Relaxed structures from a DFT study of O on N's site at the threading mixed (a+c) dislocation in GaN (P63mc)

They can include metastable forms and reference structures, such as a clean host or a free molecule. Learned potentials proposed many of the starting structures, and made any amorphous part.

The defect in the dipole's cell (Ga336N335O, net moment 1 μB), relaxed in r2SCAN:
672
Lattice="19.2073 -19.3712 2.4399 18.9034 19.3712 -3.2153 0 0 10.3674" pbc="T T T"
N 21.724 9.212 -1.764
N 17.002 11.971 -1.804
N 23.355 11.993 -1.779
N 20.2 11.976 -1.725
N 15.637 14.814 -1.7
N 18.801 14.758 -1.606
N 21.959 14.76 -1.608
Ga 28.044 7.448 -1.52
Ga 13.717 10.112 -1.489
Ga 15.31 7.27 -1.35
Ga 26.458 10.162 -1.373
N 20.653 17.537 -1.397
N 17.483 17.566 -1.388
Ga 26.617 4.718 -1.152
Ga 24.917 7.424 -1.209
Ga 16.92 10.099 -1.229
Ga 23.312 10.157 -1.171
Ga 15.396 12.924 -1.232
Ga 24.953 12.916 -1.174
Ga 18.557 7.341 -1.124
Ga 21.763 7.386 -1.083
Ga 20.133 10.126 -1.124
Ga 18.612 12.891 -1.079
Ga 21.799 12.905 -1.063
Ga 23.503 4.652 -0.957
Ga 20.33 4.611 -0.919
Ga 17.239 15.687 -0.931
Ga 20.407 15.672 -0.898
Ga 28.582 2.086 -0.84
Ga 22.279 1.871 -0.662
Ga 25.431 1.929 -0.739
Ga 19.105 18.453 -0.676
Ga 35.342 0.972 -0.606
Ga 32.197 1.245 -0.622
Ga 19.125 1.824 -0.638
Ga 27.287 -0.771 -0.43
N 32.564 4.776 -0.385
N 7.084 4.649 -0.268
Ga 12.844 0.541 -0.125
Ga 34.165 3.775 -0.119
N 10.358 4.581 -0.095
Ga 9.883 0.846 0.041
N 8.866 7.405 -0.049
Ga 3.577 0.924 0.071
Ga 6.737 0.917 0.054
N 10.533 10.214 0.131
N 29.552 4.799 0.246
Ga 16.776 -3.799 0.303
Ga 5.448 3.702 0.275
Ga 8.657 3.67 0.345
N 12.124 7.322 0.252
N 13.731 4.402 0.429
N 27.981 7.472 0.419
N 31.838 -4.593 0.517
Ga 7.212 6.478 0.463
N 13.749 10.137 0.488
Ga 11.929 3.577 0.574
N 15.339 7.267 0.623
N 26.411 10.185 0.571
N 12.199 -4.773 0.722
Ga 31.185 4.079 0.705
Ga 10.428 6.418 0.662
N 24.893 7.42 0.736
N 16.934 10.108 0.737
N 15.406 12.944 0.743
Ga 15.393 -6.59 0.823
N 26.59 4.693 0.79
N 18.571 7.325 0.839
N 20.127 10.131 0.833
N 23.286 10.168 0.779
N 24.905 12.949 0.774
N 10.645 -7.438 0.88
Ga 31.392 -6.384 0.901
N 17.123 4.5 0.932
Ga 29.606 6.605 0.869
N 21.762 7.375 0.871
Ga 12.085 9.2 0.913
N 18.598 12.911 0.882
N 21.767 12.929 0.89
N 20.354 4.581 1.04
N 23.512 4.628 0.994
Ga 13.677 6.286 1.048
N 17.201 15.722 1.033
N 33.51 -1.698 1.062
N 28.636 2.011 1.109
Ga 28.022 9.274 1.054
N 20.362 15.707 1.058
N 7.559 -7.388 1.238
Ga 13.84 -4.062 1.18
N 25.466 1.89 1.217
Ga 15.3 9.148 1.24
Ga 13.752 11.981 1.187
Ga 12.277 -6.585 1.329
N 9.231 -4.666 1.27
N 32.236 1.313 1.316
N 15.996 1.643 1.347
N 19.15 1.782 1.32
N 22.309 1.838 1.294
Ga 26.504 6.534 1.298
Ga 24.886 9.249 1.341
N 19.062 18.493 1.278
Ga 33.257 -3.602 1.372
N 30.285 -0.535 1.362
N 35.362 1.017 1.352
Ga 28.192 3.838 1.376
Ga 16.96 6.39 1.422
Ga 18.528 9.189 1.434
Ga 16.97 11.962 1.413
Ga 10.696 -9.241 1.493
N 6.177 -4.607 1.508
N 27.312 -0.813 1.512
Ga 23.373 6.482 1.511
Ga 21.729 9.222 1.467
Ga 20.182 11.97 1.503
Ga 23.356 11.991 1.456
Ga 15.564 14.774 1.514
N 11.2 -1.983 1.564
N 21.049 -0.961 1.628
N 24.197 -0.914 1.569
Ga 15.582 3.517 1.58
Ga 20.194 6.447 1.553
Ga 18.759 14.738 1.62
Ga 21.934 14.746 1.623
N 8.064 -1.846 1.693
N 14.751 -1.362 1.697
N 17.881 -1.054 1.706
Ga 18.8 3.651 1.737
Ga 21.988 3.701 1.749
Ga 25.126 3.743 1.651
Ga 9.171 -6.504 1.78
Ga 10.833 -3.821 1.85
N 29.291 -3.488 1.819
N 4.91 -1.829 1.779
Ga 35.157 -0.867 1.786
N 12.824 0.574 1.805
N 34.141 3.855 1.815
Ga 17.456 17.535 1.835
Ga 20.624 17.515 1.83
N 22.98 -3.708 1.894
N 26.146 -3.665 1.884
Ga 32.1 -0.625 1.869
Ga 27.125 1.056 1.924
N 19.843 -3.749 1.993
N 3.603 0.947 2.026
N 6.762 0.945 2.008
N 9.897 0.888 1.992
Ga 23.944 0.958 1.997
Ga 30.343 1.437 1.973
N 23.073 -14.721 2.132
N 24.802 -6.462 2.127
Ga 7.779 -3.705 2.143
Ga 17.653 0.833 2.091
Ga 20.785 0.913 2.051
Ga 33.843 1.999 2.128
N 19.901 -14.723 2.198
N 23.265 -9.227 2.246
N 21.609 -6.49 2.161
N 16.754 -3.882 2.239
Ga 28.984 -1.668 2.192
Ga 14.646 0.581 2.246
N 5.474 3.726 2.233
N 21.629 -11.981 2.268
N 24.83 -11.964 2.254
N 20.088 -9.251 2.347
N 26.487 -9.193 2.313
N 28.058 -6.403 2.278
Ga 4.655 -3.689 2.275
Ga 22.681 -1.836 2.334
Ga 25.836 -1.782 2.282
N 8.688 3.707 2.308
N 16.781 -14.664 2.386
N 18.472 -11.974 2.428
N 18.463 -6.541 2.355
Ga 19.529 -1.883 2.414
Ga 12.873 -1.397 2.404
Ga 9.709 -0.998 2.392
N 7.236 6.497 2.423
Ga 19.617 -18.45 2.549
Ga 16.376 -2.036 2.521
Ga 3.364 -0.919 2.513
Ga 6.531 -0.925 2.466
N 11.96 3.604 2.531
N 31.068 3.764 2.517
N 16.933 -9.261 2.61
Ga 24.611 -4.583 2.6
Ga 27.873 -4.471 2.617
N 10.464 6.44 2.628
Ga 21.48 -15.681 2.736
N 15.334 -11.941 2.746
Ga 21.457 -4.624 2.654
Ga 11.561 1.706 2.723
Ga 8.388 1.825 2.738
Ga 5.219 1.857 2.727
Ga 18.338 -15.678 2.847
Ga 23.227 -7.371 2.815
N 15.334 -6.562 2.762
Ga 18.368 -4.687 2.838
Ga 2.052 1.849 2.752
N 29.545 6.541 2.806
Ga 20.062 -12.92 2.942
Ga 23.225 -12.903 2.856
Ga 21.693 -10.154 2.928
Ga 24.874 -10.118 2.904
Ga 20.078 -7.413 2.932
Ga 26.437 -7.313 2.864
N 31.402 -6.386 2.864
Ga 32.674 4.682 2.862
N 12.116 9.208 2.886
Ga 28.085 -10.103 3.047
N 13.786 -9.242 3.004
N 13.721 -3.777 2.997
Ga 7.103 4.623 2.954
N 13.733 6.303 3.026
N 27.972 9.244 2.994
Ga 18.548 -10.167 3.11
Ga 10.36 4.54 3.117
Ga 16.937 -12.892 3.175
N 12.204 -11.897 3.19
Ga 16.962 -7.444 3.223
Ga 29.676 -7.274 3.187
N 26.449 6.49 3.242
Ga 8.851 7.393 3.169
N 15.314 9.173 3.21
N 13.719 12.08 3.153
N 12.214 -6.527 3.269
Ga 15.308 -4.724 3.319
N 33.242 -3.559 3.339
N 28.096 3.744 3.316
N 24.857 9.233 3.287
Ga 10.486 10.212 3.347
Ga 15.411 -10.148 3.44
N 10.639 -9.207 3.434
N 16.98 6.38 3.387
N 18.535 9.192 3.394
N 21.719 9.214 3.42
N 16.973 11.991 3.38
N 23.35 11.994 3.405
N 15.532 3.524 3.523
Ga 29.697 4.746 3.489
N 20.182 6.427 3.509
N 23.338 6.451 3.461
Ga 12.079 7.306 3.462
N 20.188 11.982 3.46
N 15.513 14.836 3.482
Ga 13.83 -12.807 3.587
Ga 31.668 -4.612 3.59
N 25.063 3.689 3.597
N 18.762 14.763 3.58
N 21.945 14.761 3.577
Ga 13.837 -7.448 3.663
N 9.109 -6.461 3.724
N 35.124 -0.828 3.741
N 18.76 3.622 3.695
N 21.939 3.659 3.703
Ga 13.759 4.422 3.661
Ga 28.043 7.449 3.663
Ga 13.684 10.162 3.7
N 10.736 -3.736 3.785
N 32.091 -0.608 3.807
Ga 15.3 7.288 3.834
Ga 26.456 10.163 3.811
N 20.645 17.537 3.786
N 17.468 17.57 3.793
Ga 12.267 -10.11 3.862
N 27.068 0.993 3.882
N 30.283 1.33 3.913
Ga 12.349 -4.727 3.968
N 17.605 0.791 4.041
N 20.732 0.864 4.004
N 23.885 0.905 3.953
Ga 26.617 4.717 4.031
Ga 24.916 7.425 3.974
Ga 16.908 10.112 3.956
Ga 23.309 10.158 4.013
Ga 15.362 12.939 3.966
Ga 24.95 12.916 4.01
Ga 10.711 -7.418 4.125
N 7.71 -3.655 4.089
N 33.839 2.076 4.079
Ga 17.079 4.554 4.144
Ga 18.553 7.347 4.06
Ga 21.761 7.387 4.101
Ga 20.128 10.13 4.061
Ga 18.598 12.894 4.108
Ga 21.793 12.906 4.121
N 4.599 -3.648 4.226
N 25.789 -1.839 4.239
N 28.941 -1.749 4.174
N 14.608 0.552 4.178
Ga 23.504 4.651 4.226
N 22.629 -1.888 4.287
Ga 33.484 -1.745 4.278
N 12.818 -1.322 4.339
Ga 28.589 2.084 4.342
Ga 20.329 4.613 4.264
Ga 17.2 15.698 4.257
Ga 20.39 15.673 4.286
N 19.477 -1.938 4.367
N 6.472 -0.877 4.421
N 9.649 -0.945 4.351
Ga 25.437 1.923 4.44
N 19.64 -18.421 4.505
Ga 7.585 -7.387 4.48
Ga 9.26 -4.691 4.514
N 16.372 -2.115 4.471
N 3.312 -0.877 4.467
Ga 32.196 1.238 4.549
Ga 19.125 1.826 4.545
Ga 22.282 1.87 4.52
Ga 19.1 18.453 4.509
N 21.406 -4.668 4.605
N 24.586 -4.623 4.558
N 27.848 -4.552 4.605
Ga 30.304 -0.536 4.615
Ga 35.34 0.966 4.573
Ga 15.975 1.718 4.569
N 21.498 -15.659 4.689
Ga 6.169 -4.622 4.745
Ga 27.312 -0.791 4.733
N 11.498 1.791 4.68
N 2.004 1.89 4.705
N 5.175 1.898 4.681
N 8.348 1.874 4.694
N 18.344 -15.648 4.796
N 23.235 -12.887 4.81
N 23.203 -7.389 4.771
N 26.434 -7.337 4.831
N 18.29 -4.745 4.782
Ga 11.147 -2.07 4.798
Ga 24.182 -0.881 4.797
N 32.572 4.783 4.798
N 20.055 -12.905 4.891
N 21.678 -10.153 4.879
N 24.879 -10.117 4.863
N 20.031 -7.435 4.879
Ga 8.033 -1.88 4.92
Ga 14.724 -1.281 4.935
Ga 17.863 -0.993 4.928
Ga 21.029 -0.922 4.855
N 7.085 4.652 4.916
N 28.112 -10.101 5.015
Ga 4.881 -1.85 5.008
N 16.909 -12.869 5.117
N 18.513 -10.168 5.055
Ga 22.968 -3.674 5.12
Ga 26.156 -3.626 5.092
Ga 12.844 0.542 5.059
Ga 34.166 3.773 5.064
N 10.358 4.585 5.089
N 8.868 7.414 5.137
N 16.892 -7.476 5.165
N 29.711 -7.278 5.16
Ga 19.834 -3.709 5.226
Ga 29.369 -3.488 5.164
Ga 9.883 0.846 5.224
Ga 6.738 0.918 5.237
Ga 18.097 -17.511 5.261
N 15.189 -4.816 5.256
Ga 3.577 0.924 5.254
N 10.535 10.242 5.322
Ga 19.954 -14.758 5.433
Ga 23.108 -14.747 5.362
N 15.356 -10.164 5.381
Ga 21.608 -6.462 5.393
Ga 24.782 -6.426 5.354
N 31.21 -4.364 5.416
N 29.551 4.806 5.427
N 12.123 7.332 5.436
N 13.765 -12.846 5.526
Ga 21.659 -11.991 5.501
Ga 24.839 -11.97 5.48
Ga 23.27 -9.213 5.476
Ga 26.471 -9.18 5.532
Ga 28.008 -6.362 5.483
Ga 16.777 -3.799 5.486
Ga 5.449 3.703 5.459
Ga 8.657 3.672 5.529
Ga 16.855 -14.716 5.626
Ga 20.114 -9.241 5.584
N 13.762 -7.483 5.603
Ga 18.485 -6.512 5.596
N 13.729 4.407 5.612
Ga 7.215 6.482 5.647
N 27.981 7.474 5.603
Ga 18.524 -11.992 5.667
N 13.739 10.171 5.666
N 12.204 -10.139 5.801
Ga 11.929 3.58 5.757
Ga 10.429 6.423 5.845
N 15.334 7.277 5.804
N 26.41 10.186 5.755
Ga 16.982 -9.27 5.851
N 12.199 -4.773 5.905
Ga 31.187 4.095 5.878
N 24.892 7.421 5.92
N 16.931 10.116 5.92
N 15.408 12.963 5.93
Ga 15.401 -11.976 5.987
Ga 15.393 -6.589 6.007
Ga 31.259 -6.263 6.04
N 26.589 4.697 5.973
N 18.569 7.328 6.022
N 20.126 10.133 6.017
N 23.286 10.168 5.963
N 24.905 12.949 5.958
N 10.644 -7.438 6.064
N 17.121 4.503 6.114
Ga 29.606 6.61 6.053
N 21.76 7.377 6.054
Ga 12.088 9.213 6.096
N 18.597 12.914 6.066
N 21.767 12.929 6.074
Ga 13.844 -9.272 6.247
N 33.489 -1.663 6.238
N 20.352 4.583 6.223
N 23.509 4.631 6.176
Ga 13.676 6.291 6.231
Ga 28.022 9.276 6.237
N 17.193 15.729 6.209
N 20.359 15.708 6.239
N 28.638 2.017 6.293
Ga 12.274 -11.935 6.433
N 7.557 -7.387 6.422
Ga 13.84 -4.061 6.363
N 25.456 1.9 6.396
Ga 15.294 9.162 6.418
Ga 13.732 12.037 6.353
Ga 12.276 -6.585 6.513
N 9.229 -4.665 6.454
N 30.285 -0.547 6.542
N 35.359 1.023 6.533
N 32.231 1.32 6.493
N 15.996 1.644 6.53
N 19.149 1.783 6.503
N 22.306 1.841 6.477
Ga 26.503 6.537 6.482
Ga 24.886 9.25 6.524
N 19.062 18.495 6.462
Ga 33.195 -3.521 6.599
Ga 28.192 3.846 6.557
Ga 16.958 6.394 6.604
Ga 18.525 9.192 6.617
Ga 16.966 11.969 6.599
Ga 23.355 11.991 6.639
Ga 10.695 -9.241 6.676
N 6.172 -4.607 6.692
N 11.199 -1.983 6.748
N 27.271 -0.782 6.676
Ga 20.193 6.449 6.736
Ga 23.371 6.484 6.694
Ga 21.727 9.224 6.651
Ga 20.181 11.972 6.687
Ga 15.543 14.789 6.707
N 21.045 -0.959 6.81
N 24.187 -0.909 6.75
Ga 15.584 3.517 6.765
Ga 25.122 3.751 6.834
Ga 18.754 14.742 6.803
Ga 21.932 14.746 6.806
N 8.063 -1.846 6.877
N 14.751 -1.362 6.881
N 17.88 -1.053 6.889
Ga 18.799 3.653 6.92
Ga 21.986 3.703 6.933
Ga 9.169 -6.504 6.964
Ga 10.832 -3.821 7.034
O 29.004 -3.355 7
N 4.907 -1.829 6.963
Ga 35.155 -0.854 6.976
N 12.824 0.573 6.988
N 34.139 3.855 6.999
Ga 17.455 17.537 7.02
Ga 20.623 17.516 7.014
N 22.971 -3.704 7.074
N 26.117 -3.655 7.053
Ga 32.09 -0.595 7.07
Ga 27.107 1.084 7.103
N 18.05 -17.463 7.215
N 19.841 -3.748 7.176
N 3.601 0.946 7.209
N 6.761 0.945 7.191
N 9.896 0.887 7.175
Ga 20.783 0.915 7.234
Ga 23.939 0.963 7.18
Ga 30.356 1.493 7.167
N 23.074 -14.72 7.316
N 21.61 -6.489 7.346
N 24.803 -6.457 7.314
Ga 7.776 -3.706 7.327
Ga 17.652 0.834 7.275
Ga 33.842 2.002 7.312
N 19.902 -14.723 7.382
N 24.831 -11.96 7.438
N 23.266 -9.226 7.43
N 16.753 -3.881 7.422
Ga 28.912 -1.523 7.393
Ga 14.645 0.581 7.429
N 5.474 3.726 7.417
N 21.63 -11.981 7.452
N 20.089 -9.251 7.531
N 26.492 -9.184 7.495
N 18.464 -6.541 7.539
N 28.062 -6.366 7.452
Ga 4.649 -3.689 7.459
Ga 22.672 -1.833 7.517
Ga 25.814 -1.77 7.466
N 8.688 3.706 7.491
N 16.781 -14.665 7.57
N 18.473 -11.974 7.612
Ga 19.526 -1.882 7.597
Ga 12.873 -1.397 7.587
Ga 9.707 -0.999 7.575
Ga 6.529 -0.926 7.649
N 7.238 6.498 7.607
Ga 19.616 -18.45 7.733
Ga 16.375 -2.035 7.705
Ga 3.361 -0.92 7.697
N 11.96 3.602 7.714
N 31.061 3.754 7.689
N 16.935 -9.26 7.793
Ga 21.451 -4.624 7.838
Ga 24.587 -4.579 7.785
Ga 27.734 -4.489 7.837
N 10.465 6.436 7.811
Ga 21.48 -15.681 7.919
N 15.337 -11.939 7.929
N 15.335 -6.561 7.945
Ga 11.561 1.705 7.906
Ga 2.051 1.849 7.936
Ga 8.387 1.824 7.921
Ga 5.218 1.857 7.91
Ga 18.338 -15.68 8.03
Ga 23.226 -12.902 8.039
Ga 23.227 -7.371 8
N 31.398 -6.249 8.024
Ga 18.367 -4.686 8.022
Ga 32.67 4.676 8.046
N 29.546 6.539 7.99
Ga 20.063 -12.921 8.126
Ga 21.694 -10.153 8.112
Ga 24.877 -10.114 8.088
Ga 20.079 -7.414 8.116
Ga 26.444 -7.309 8.051
Ga 7.103 4.623 8.137
N 12.125 9.195 8.069
Ga 28.092 -10.09 8.234
N 13.787 -9.242 8.187
N 13.721 -3.776 8.18
N 13.736 6.295 8.209
N 27.974 9.243 8.178
Ga 18.549 -10.167 8.294
Ga 10.36 4.537 8.3
N 13.799 11.977 8.324
Ga 16.937 -12.892 8.358
N 12.206 -11.895 8.374
Ga 16.962 -7.444 8.407
Ga 29.715 -7.226 8.371
N 26.449 6.49 8.425
Ga 8.854 7.393 8.351
N 15.34 9.139 8.389
N 12.214 -6.526 8.452
Ga 15.308 -4.724 8.503
N 33.213 -3.525 8.53
N 28.094 3.747 8.496
N 24.859 9.232 8.47
Ga 10.499 10.211 8.524
Ga 15.413 -10.146 8.624
N 10.639 -9.206 8.618
N 16.989 6.369 8.569
N 23.34 6.451 8.644
Ga 12.08 7.297 8.644
N 18.545 9.184 8.577
N 15.534 3.521 8.708
Ga 29.697 4.743 8.675
N 20.186 6.423 8.692
Ga 13.833 -12.803 8.771
Ga 13.838 -7.447 8.847
N 25.061 3.693 8.78
Ga 13.76 4.417 8.845
N 9.109 -6.461 8.907
N 35.127 -0.818 8.927
N 18.762 3.619 8.879
N 21.939 3.659 8.886
Ga 12.267 -10.109 9.045
Ga 31.564 -4.467 9.031
N 10.736 -3.736 8.968
N 32.089 -0.594 9.003
N 23.88 0.908 9.136
N 27.055 1.006 9.063
N 30.283 1.343 9.101
Ga 12.349 -4.727 9.152
N 17.604 0.79 9.224
N 20.731 0.864 9.187
Ga 10.711 -7.417 9.308
N 7.709 -3.655 9.272
N 28.896 -1.683 9.315
N 33.839 2.079 9.262
Ga 17.083 4.548 9.329
N 4.599 -3.648 9.409
N 25.776 -1.831 9.422
N 14.607 0.551 9.362
N 22.623 -1.888 9.471
Ga 33.486 -1.731 9.472
N 12.818 -1.323 9.523
N 9.648 -0.946 9.535
N 19.475 -1.939 9.551
N 6.472 -0.878 9.605
N 19.637 -18.421 9.689
Ga 7.585 -7.386 9.663
Ga 9.26 -4.691 9.698
N 24.57 -4.621 9.741
N 16.371 -2.116 9.655
N 3.312 -0.878 9.651
N 21.401 -4.669 9.789
N 27.78 -4.545 9.774
Ga 30.296 -0.527 9.807
Ga 15.975 1.717 9.753
N 21.498 -15.659 9.873
Ga 6.168 -4.622 9.928
N 11.498 1.79 9.864
N 2.004 1.89 9.889
N 5.175 1.897 9.865
N 8.348 1.873 9.877
N 18.344 -15.647 9.979
N 23.235 -12.887 9.994
N 24.883 -10.115 10.046
N 23.206 -7.389 9.954
N 26.451 -7.334 10.015
N 18.288 -4.746 9.966
Ga 11.147 -2.071 9.982
Ga 21.026 -0.922 10.04
Ga 24.173 -0.877 9.983
N 20.055 -12.904 10.075
N 21.68 -10.152 10.063
N 20.032 -7.435 10.063
Ga 8.033 -1.88 10.104
Ga 14.723 -1.282 10.119
Ga 17.862 -0.993 10.113
N 18.513 -10.168 10.238
N 28.119 -10.097 10.2
Ga 4.881 -1.85 10.191
N 16.908 -12.87 10.3
N 16.892 -7.477 10.349
N 29.761 -7.257 10.349
Ga 22.959 -3.673 10.308
Ga 26.125 -3.616 10.301
Ga 29.322 -3.458 10.272
Ga 18.096 -17.508 10.445
N 15.188 -4.817 10.439
Ga 19.831 -3.71 10.41
Ga 23.108 -14.747 10.545
Ga 24.789 -6.426 10.537
Ga 19.953 -14.757 10.617
N 15.355 -10.166 10.565
Ga 21.61 -6.463 10.577
N 13.763 -12.851 10.711
Ga 21.66 -11.991 10.685
Ga 24.84 -11.969 10.664
Ga 23.272 -9.213 10.66
Ga 26.475 -9.178 10.718
Ga 28.03 -6.356 10.681
Ga 16.854 -14.715 10.81
Ga 20.114 -9.242 10.768
N 13.762 -7.484 10.787
Ga 18.485 -6.513 10.779
Ga 18.524 -11.992 10.851
N 12.204 -10.14 10.984
Ga 16.981 -9.272 11.035
Ga 15.4 -11.979 11.171
Ga 13.844 -9.273 11.431
Ga 12.274 -11.936 11.617
N 18.051 -17.46 12.399
